Relaxed structures from a DFT study of the gas-phase reaction HCl + cyclo[OSiH2OSiH2OSiH2] → HOSiH2OSiH2OSiH2Cl; second reactant: a molecular model of a siloxane ring of three Si, surface modeled: silica

They can include metastable forms and fragments. Learned potentials proposed many of the starting structures.

A free molecule (1 Cl, 7 H, 3 O and 3 Si atoms, singlet), relaxed in ωB97X-D3(BJ):
14
pbc="F F F"
O -0.875 1.542 -1.591
H -0.766 0.704 -2.056
Si 0.327 1.987 -0.571
H 1.658 1.754 -1.188
H 0.093 3.409 -0.252
O 0.278 1.143 0.836
Si 0.84 -0.203 1.555
H 2.202 -0.51 1.059
H 0.812 -0.019 3.02
O -0.143 -1.476 1.207
Si -1.01 -1.989 -0.062
H -1.249 -3.439 0.057
H -2.255 -1.214 -0.22
Cl 0.087 -1.688 -1.792
